Relaxed structures: amorphous Si78Ta16Al6 oxynitride with 34% N

A learned potential made each cell by melting and quenching, and set its density. DFT then relaxed only the atoms.

A cell of the glass (Al2N17O34Si22Ta5), relaxed in r2SCAN:
80
Lattice="10.2397 0 0 0 10.2397 0 0 0 10.2397" pbc="T T T"
O 6.296 8.134 0.121
N 6.659 0.468 0.212
Ta 9.032 3.251 0.267
N 2.536 3.474 0.347
Si 1.795 5.082 0.361
O 6.325 5.629 0.462
O 1.169 8.58 0.496
O 9.385 0.095 0.653
O 1.736 0.744 1.06
N 4.986 2.534 1.308
Si 0.553 9.876 1.327
Si 1.744 2.342 1.381
O 0.147 2.648 1.359
O 7.644 2.718 1.366
Si 6.375 1.602 1.506
Ta 6.072 7.032 1.776
O 2.056 5.622 1.921
O 4.203 7.201 2.287
O 4.536 4.79 2.697
O 6.201 8.874 2.664
O 2.113 2.545 2.933
Si 3.401 5.906 2.857
N 7.362 6.389 2.94
O 0.237 9.664 2.934
Al 5.277 3.269 3.08
N 6.336 1.512 3.274
O 6.916 3.868 3.845
N 9.913 1.851 4.123
Si 7.601 5.355 4.214
Si 9.772 0.118 4.273
Si 1.251 2.412 4.319
Ta 6.249 9.703 4.252
N 8.09 0.073 4.494
Ta 7.96 2.195 4.49
O 4.489 0.248 4.561
O 9.154 4.851 4.634
N 3.123 5.946 4.592
O 4.07 3.104 4.657
O 2.2 1.337 5.154
Si 3.806 1.516 5.228
N 1.404 3.857 5.167
Si 3.056 4.374 5.348
O 2.142 8.533 5.402
O 6.901 5.809 5.595
O 6.049 8.314 5.648
O 0.188 10.029 5.738
Si 0.129 4.861 5.762
Si 2.355 6.976 5.77
O 0.856 6.303 5.988
N 7.751 2.546 6.304
Si 6.669 7.08 6.58
Si 1.414 9.399 6.592
O 4.353 1.622 6.727
O 3.428 4.523 6.881
O 8.207 7.651 6.864
O 3.125 7.156 7.222
N 9.713 4.409 7.299
O 2.66 10.04 7.6
Si 8.452 3.183 7.673
N 5.794 6.313 7.932
N 0.673 8.548 7.88
Si 4.055 0.665 7.977
Al 3.922 5.745 8.037
Si 9.214 8.208 8.019
O 5.347 9.932 8.238
O 8.398 9.481 8.633
Si 9.429 5.34 8.756
N 7.865 4.413 8.917
N 8.805 1.99 9.027
O 9.232 6.909 9.009
O 3.912 1.664 9.231
O 4.872 4.223 9.19
Si 6.297 5.216 9.152
Ta 2.263 8.107 9.249
N 2.568 6.212 9.514
Si 8.283 0.42 9.721
Si 5.532 9.419 9.802
O 3.871 8.978 9.917
N 0.101 4.802 10.11
Si 4.153 3.004 10.154

A cell of the glass (Al2N18O34Si24Ta4), relaxed in r2SCAN:
82
Lattice="10.3338 0 0 0 10.3338 0 0 0 10.3338" pbc="T T T"
O 8.137 9.172 0.12
O 2.316 6.75 0.199
Si 4.958 0.092 0.272
O 0.049 4.98 0.337
Si 6.011 7.446 0.375
O 5.449 8.959 0.622
Al 9.783 8.96 0.65
O 1.862 3.154 0.866
O 10.002 7.324 0.944
O 8.132 0.946 1.438
Ta 8.993 5.817 1.432
N 4.799 6.649 1.42
N 7.243 6.774 1.425
Si 3.139 6.994 1.592
O 4.654 0.811 1.711
O 8.345 4.004 1.774
O 0.161 9.775 1.958
Si 2.263 2.844 2.399
O 3.883 3.069 2.441
O 2.513 5.854 2.547
O 2.729 8.376 2.472
Si 6.039 6.327 2.618
O 1.636 1.395 2.681
Si 4.956 1.93 2.928
Si 7.696 0.766 3.013
N 6.648 2.187 3.1
Si 0.438 0.401 3.195
Si 7.577 3.626 3.156
O 9.677 5.963 3.193
N 6.581 4.946 3.486
N 6.789 9.811 3.598
N 1.587 3.762 3.707
Ta 1.099 5.61 3.731
N 9.262 1 3.785
Si 2.497 8.806 4.052
N 5.691 7.021 4.202
O 8.717 3.527 4.353
O 4.388 1.76 4.492
N 1.316 9.978 4.543
O 2.022 7.29 4.713
O 3.879 9.234 4.733
Ta 5.762 8.873 4.816
Si 9.221 2.138 5.073
Si 6.157 5.513 5.072
Si 1.543 3.578 5.46
N 0.561 2.192 5.676
N 0.947 5.236 5.692
N 5.578 4.014 5.799
Si 4.53 2.671 5.861
Si 1.234 0.597 6.032
N 8.06 1.778 6.246
Si 1.659 6.69 6.265
N 3.012 3.498 6.351
N 6.742 6.009 6.628
O 6.342 8.863 6.586
O 0.891 8 6.815
O 2.576 0.585 6.982
O 0.047 0.124 7.061
O 2.942 6.245 7.118
N 5.064 1.614 7.172
Si 6.048 4.637 7.361
Al 7.027 7.559 7.592
Ta 7.078 1.793 7.733
Si 3.152 4.687 7.676
O 8.693 8.041 7.75
Si 3.714 1.07 8.084
Si 10.214 8.07 8.105
O 7.025 3.63 8.205
O 4.669 4.729 8.245
Si 10.132 0.612 8.585
O 0.373 6.712 8.795
N 8.539 1.015 8.942
N 1.925 4.492 8.889
O 3.235 2.319 9.009
O 0.751 1.781 9.173
O 6.279 7.211 9.155
O 0.168 9.37 9.249
O 3.943 10.323 9.318
Si 1.863 2.921 9.605
Si 1.19 5.774 9.808
O 6.246 0.852 9.896
Si 7.775 0.388 10.319

A cell of the glass (Al2N17O34Si22Ta5), relaxed in r2SCAN:
80
Lattice="10.2397 0 0 0 10.2397 0 0 0 10.2397" pbc="T T T"
O 8.584 5.001 0.293
O 0.218 3.088 0.417
Si 6.457 8.081 0.547
N 2.702 9.987 0.561
N 3.95 3.444 1.073
Si 9.468 7.883 1.058
O 7.972 8.46 1.087
O 8.2 1.825 1.182
Si 1.139 0.02 1.28
Al 9.903 4.794 1.351
Ta 3.175 5.419 1.488
Ta 4.402 9.686 1.598
O 0.324 8.902 1.7
Si 0.94 2.904 1.905
N 1.496 4.531 1.888
N 5.378 7.924 1.907
O 5.205 1.064 2.063
O 9.482 6.509 2.109
N 1.317 1.308 2.382
O 4.944 5.284 2.587
O 2.736 6.958 2.642
Si 8.251 2.309 2.712
Ta 4.902 2.885 2.699
N 9.717 3.397 2.838
Si 5.529 6.731 3.147
N 6.873 3.079 3.42
O 7.129 6.775 3.408
N 3.342 9.462 3.413
O 8.68 1.048 3.644
Si 8.671 6.451 3.694
N 3.514 2.377 3.809
Si 3.048 7.823 3.971
Ta 2.411 0.8 4.078
O 9.473 7.641 4.375
Si 10.045 3.919 4.504
N 8.642 4.973 4.529
N 4.555 7.169 4.565
N 0.574 9.942 4.841
Si 7.17 4.05 4.852
Si 9.592 0.85 4.958
O 0.899 4.98 5.142
O 1.88 7.687 5.09
N 0.277 2.336 5.276
N 5.849 4.895 5.34
Si 0.38 8.328 5.307
Si 4.918 6.08 5.817
O 2.632 1.01 5.976
O 8.56 0.46 6.144
O 7.811 3.164 6.102
Si 1.558 2.094 6.498
O 2.22 3.527 6.699
Si 1.143 4.737 6.76
O 10.027 7.866 6.806
O 4.312 6.338 7.273
O 9.967 4.248 7.38
Si 8.471 3.571 7.541
Si 8.153 0.601 7.686
O 1.888 5.774 7.729
O 6.564 0.271 7.814
O 1.235 1.544 8.003
O 7.6 4.82 8.139
O 3.93 0.004 8.262
Si 10.023 8.413 8.334
N 8.57 2.092 8.419
O 1.37 8.855 8.392
Si 3.372 5.597 8.458
O 8.933 9.605 8.462
O 4.006 4.076 8.57
Ta 2.195 0.154 8.903
Si 5.411 0.346 8.929
O 5.179 1.861 9.452
Si 7.27 5.235 9.674
O 9.848 7.531 9.726
Si 4.789 3.397 9.831
O 6.682 6.765 9.834
N 3.298 6.145 10.035
Al 9.327 1.872 10.077
O 0.382 0.555 10.169
O 6.157 4.191 10.167
N 5.622 9.448 10.182

A cell of the glass (AlN18O33Si23Ta5), relaxed in r2SCAN:
80
Lattice="10.2663 0 0 0 10.2663 0 0 0 10.2663" pbc="T T T"
O 3.174 1.282 0.098
Si 7.641 4.423 0.079
O 1.714 5.194 0.269
Si 3.679 8.109 0.51
N 9.346 4.446 0.644
Ta 8.699 10.238 0.601
N 3.7 3.645 1.065
N 6.806 3.438 1.162
O 4.192 9.408 1.359
O 3.478 6.822 1.479
O 7.183 9.832 1.527
Si 3.554 0.691 1.565
O 9.786 0.887 1.785
Ta 2.779 5.153 1.959
O 0.87 3 2.124
N 4.956 1.275 2.332
Si 10.005 4.24 2.27
Ta 5.483 3.14 2.379
N 2.181 0.57 2.618
Si 0.735 1.503 2.731
N 0.85 5.429 2.731
Ta 5.76 9.769 3.093
O 4.372 4.567 3.252
O 6.366 8.004 3.275
N 1.489 8.133 3.313
O 8.98 3.822 3.425
Si 2.434 9.521 3.781
Si 1.321 6.527 3.904
O 4.045 9.411 3.949
O 9.263 9.169 3.977
O 7.532 5.756 4.073
O 2.804 5.936 4.091
O 0.249 1.636 4.271
N 6.498 3.085 4.29
Si 7.79 4.208 4.484
N 6.811 0.301 4.557
Si 6.582 6.998 4.602
Si 0.382 8.553 4.583
Si 4.186 5.276 4.817
Si 8.155 9.596 5.111
N 1.43 9.76 5.186
N 5.22 6.425 5.272
N 0.431 6.959 5.337
Si 6.219 1.779 5.428
N 7.515 8.079 5.609
Si 0.54 0.854 5.695
O 4.666 1.539 5.818
N 3.717 4.192 6.019
O 8.332 4.176 6.064
N 9.219 0.18 6.301
Al 3.372 2.442 6.591
N 1.549 1.783 6.751
N 7.172 1.904 6.926
Ta 0.569 6.67 7.319
Si 7.616 7.919 7.276
Si 8.139 3.257 7.394
O 2.304 5.849 7.515
Si 8.08 0.595 7.612
Si 3.562 4.765 7.622
O 9.064 7.324 7.664
O 9.544 2.487 7.848
O 7.333 9.434 7.837
O 6.515 6.986 7.909
O 1.124 8.323 8.022
Si 0.768 1.938 8.239
N 3.451 3.183 8.341
O 0.011 5.15 8.424
O 4.658 5.432 8.605
O 7.656 3.979 8.752
O 0.802 0.493 9.042
Si 5.725 6.466 9.179
O 8.313 0.864 9.274
Si 0.98 9.175 9.383
O 1.186 2.972 9.529
Si 0.431 4.522 9.836
O 4.875 7.727 9.787
Si 3.116 2.868 9.934
O 2.276 8.692 10.213
O 6.791 5.85 10.252
O 9.869 8.863 10.258

A cell of the glass (Al2N17O34Si22Ta5), relaxed in r2SCAN:
80
Lattice="10.2397 0 0 0 10.2397 0 0 0 10.2397" pbc="T T T"
N 0.484 0.126 0.147
O 3.164 8.479 0.091
O 9.44 5.489 0.31
Si 0.555 6.486 0.293
O 5.451 1.515 0.507
Si 7.938 4.95 0.63
Si 3.103 4.887 0.816
O 8.263 3.406 1.22
O 5.561 9.133 1.206
N 4.428 5.87 1.332
Al 4.282 7.848 1.302
Si 5.208 0.392 1.667
O 0.884 1.987 1.732
Si 0.37 0.39 1.787
O 0.763 7.015 1.805
O 7.121 5.625 1.867
O 3.601 0.532 2.076
O 2.193 4.516 2.113
Si 5.609 5.347 2.482
N 9.159 0.695 2.632
Ta 9.07 2.68 2.732
O 1.361 9.636 2.793
O 5.557 3.753 2.964
N 6.062 0.928 3.098
Al 0.534 7.983 3.199
N 3.886 8.325 3.199
Si 3.058 9.784 3.254
O 0.137 3.774 3.472
O 9.08 8.438 3.51
Si 1.754 4.069 3.58
O 5.411 6.237 3.823
Ta 7.675 0.006 3.87
Si 5.956 2.49 3.925
O 2.592 2.752 3.962
N 7.752 2.472 4.184
N 6.731 8.518 4.153
Si 5.133 7.789 4.276
Si 8.139 7.544 4.583
O 3.156 0.32 4.663
O 1.946 5.149 4.749
N 8.236 5.867 4.669
O 1.114 7.583 4.75
Si 3.239 1.87 5.163
N 4.91 2.417 5.383
Si 1.363 6.34 5.707
N 8.091 0.489 5.813
Si 8.32 2.232 5.927
O 4.848 7.857 5.868
O 8.659 8.126 6.036
N 9.786 3.086 6.238
Ta 8.582 5.039 6.279
O 2.195 1.943 6.407
O 0.068 5.833 6.557
N 7.229 3.296 6.674
O 2.505 6.697 6.847
Si 5.546 3.063 6.939
Si 8.139 9.357 6.945
Si 1.052 2.935 7.048
O 2.019 4.223 7.402
O 7.395 5.969 7.417
Si 5.207 8.216 7.431
O 6.675 8.951 7.505
N 4.91 4.523 7.597
O 4.16 9.34 7.916
Ta 3.179 5.546 8.139
O 5.172 2.043 8.186
O 9.188 9.647 8.156
Si 6.088 5.574 8.323
O 1.599 9.26 8.288
N 4.965 6.855 8.453
O 0.72 2.425 8.596
Si 0.207 9.232 9.116
Si 3.032 9.449 9.051
N 3.102 0.88 9.506
Si 4.399 2.035 9.615
O 6.88 4.921 9.641
O 0.002 7.705 9.612
N 2.065 5.739 9.915
Ta 1.682 1.973 10.118
N 3.332 3.319 10.202

A cell of the glass (Al2N18O34Si24Ta4), relaxed in r2SCAN:
82
Lattice="10.3338 0 0 0 10.3338 0 0 0 10.3338" pbc="T T T"
Ta 7.217 5.367 0.158
O 2.951 3.297 0.391
O 3.251 0.584 0.639
N 8.189 10.099 0.778
O 6.453 1.847 0.955
N 5.572 5.645 1.039
Si 9.852 6.391 1.198
Si 9.763 9.538 1.29
N 1.116 5.8 1.492
Si 6.819 0.402 1.605
Al 1.999 4.112 1.576
Ta 5.277 7.412 1.579
N 8.388 5.684 1.82
O 5.333 9.85 1.824
N 3.352 8.021 1.856
Si 3.636 9.901 1.865
N 9.889 7.985 2.013
O 0.375 0.238 2.16
O 1.415 2.69 2.423
Si 2.191 6.769 2.458
O 3.026 5.208 2.892
Si 1.384 1.191 2.998
O 7.331 0.578 3.114
N 6.477 7.385 3.152
N 2.922 0.334 3.301
Si 7.755 6.128 3.356
Si 10.122 7.834 3.746
N 1.455 7.333 3.913
O 7.195 4.845 4.185
Si 3.34 4.612 4.445
N 9.063 6.619 4.39
O 0.602 1.521 4.496
O 4.421 8.832 4.523
O 4.838 4.158 4.644
N 9.888 9.248 4.633
Si 3.937 0.061 4.746
Si 6.883 0.502 4.653
O 5.317 0.966 4.725
Si 5.822 7.937 4.707
O 10.065 4.162 4.839
O 2.324 3.428 4.863
Si 0.801 3.03 5.207
Si 6.04 5.051 5.341
N 6.874 9.217 5.282
O 3.094 5.838 5.42
O 8.084 1.213 5.489
Si 1.923 6.92 5.5
Si 9.572 5.525 5.664
N 5.842 6.655 5.732
Ta 9.76 0.205 5.842
O 3.251 0.414 6.178
O 0.642 6.206 6.22
O 2.475 8.004 6.527
O 0.531 2.597 6.73
O 6.447 4.208 6.692
Si 7.247 9.028 6.873
O 0.878 0.006 7.053
N 8.929 5.278 7.238
N 8.689 9.568 7.448
Si 2.384 0.288 7.578
Si 7.381 4.844 7.844
O 6.033 8.725 7.828
Si 2.639 7.808 8.153
Si 0.846 2.654 8.35
Al 0.1 5.76 8.482
O 2.844 9.392 8.538
N 2.285 1.706 8.589
O 4.065 7.103 8.565
N 6.782 6.222 8.728
O 1.391 6.976 8.691
O 0.81 4.167 8.831
Si 5.631 7.45 8.768
O 7.221 1.074 8.931
O 9.902 1.795 8.973
Ta 8.926 0.209 9.181
O 4.832 2.111 9.324
N 7.205 3.756 9.359
Si 6.404 2.249 9.688
Si 3.335 1.94 9.961
O 9.395 6.183 9.953
O 10.328 9.551 10.082
O 5.864 8.126 10.264
